Relaxed structures: YAg2Ga2

Hydrostatic pressure was applied to YAg2Ga2. The atoms and the lattice relaxed at each pressure.

YAg2Ga2 (I4/mmm), at 2.5 GPa, relaxed in r2SCAN (VASP):
{"group": "I4/mmm", "cell": {"a": 4.224, "c": 10.666}, "sites": [["Ag", "4d", 0, 0.5, 0.25], ["Ga", "4e", 0, 0, 0.3891], ["Y", "2a", 0, 0, 0]]}

YAg2Ga2 (I4/mmm), at 2.5 GPa, relaxed in PBEsol (GPAW):
{"group": "I4/mmm", "cell": {"a": 4.191, "c": 10.596}, "sites": [["Ag", "4d", 0, 0.5, 0.25], ["Ga", "4e", 0, 0, 0.3879], ["Y", "2a", 0, 0, 0]]}

YAg2Ga2 (I4/mmm), at 5 GPa, relaxed in r2SCAN (VASP):
{"group": "I4/mmm", "cell": {"a": 4.189, "c": 10.606}, "sites": [["Ag", "4d", 0, 0.5, 0.25], ["Ga", "4e", 0, 0, 0.3894], ["Y", "2a", 0, 0, 0]]}

YAg2Ga2 (I4/mmm), at 5 GPa, relaxed in PBEsol (GPAW):
{"group": "I4/mmm", "cell": {"a": 4.155, "c": 10.548}, "sites": [["Ag", "4d", 0, 0.5, 0.25], ["Ga", "4e", 0, 0, 0.3884], ["Y", "2a", 0, 0, 0]]}

YAg2Ga2 (I4/mmm), at 7.5 GPa, relaxed in r2SCAN (VASP):
{"group": "I4/mmm", "cell": {"a": 4.156, "c": 10.55}, "sites": [["Ag", "4d", 0, 0.5, 0.25], ["Ga", "4e", 0, 0, 0.3896], ["Y", "2a", 0, 0, 0]]}

YAg2Ga2 (I4/mmm), at 7.5 GPa, relaxed in PBEsol (GPAW):
{"group": "I4/mmm", "cell": {"a": 4.12, "c": 10.512}, "sites": [["Ag", "4d", 0, 0.5, 0.25], ["Ga", "4e", 0, 0, 0.3888], ["Y", "2a", 0, 0, 0]]}

YAg2Ga2 (I4/mmm), at 10 GPa, relaxed in r2SCAN (VASP):
{"group": "I4/mmm", "cell": {"a": 4.126, "c": 10.503}, "sites": [["Ag", "4d", 0, 0.5, 0.25], ["Ga", "4e", 0, 0, 0.3899], ["Y", "2a", 0, 0, 0]]}

YAg2Ga2 (I4/mmm), at 10 GPa, relaxed in PBEsol (GPAW):
{"group": "I4/mmm", "cell": {"a": 4.086, "c": 10.491}, "sites": [["Ag", "4d", 0, 0.5, 0.25], ["Ga", "4e", 0, 0, 0.3894], ["Y", "2a", 0, 0, 0]]}
